Relaxed crystal structures

NaGaTe2 (R3m), relaxed in r2SCAN:
{"group": "R3m", "cell": {"a": 4.397, "c": 22.988}, "sites": [["Na", "3a", 0, 0, 0], ["Ga", "3a", 0, 0, 0.8388], ["Te", "3a", 0, 0, 0.7322], ["Te", "3a", 0, 0, 0.2246]]}

GaSnAsS (R3m), relaxed in PBE:
{"group": "R3m", "cell": {"a": 4.05, "c": 21.572}, "sites": [["Sn", "3a", 0, 0, 0], ["Ga", "3a", 0, 0, 0.8442], ["S", "3a", 0, 0, 0.733], ["As", "3a", 0, 0, 0.2198]]}

HgGaAsS (R3m), relaxed in r2SCAN:
{"group": "R3m", "cell": {"a": 4.059, "c": 20.312}, "sites": [["Hg", "3a", 0, 0, 0], ["Ga", "3a", 0, 0, 0.5038], ["As", "3a", 0, 0, 0.8745], ["S", "3a", 0, 0, 0.3908]]}
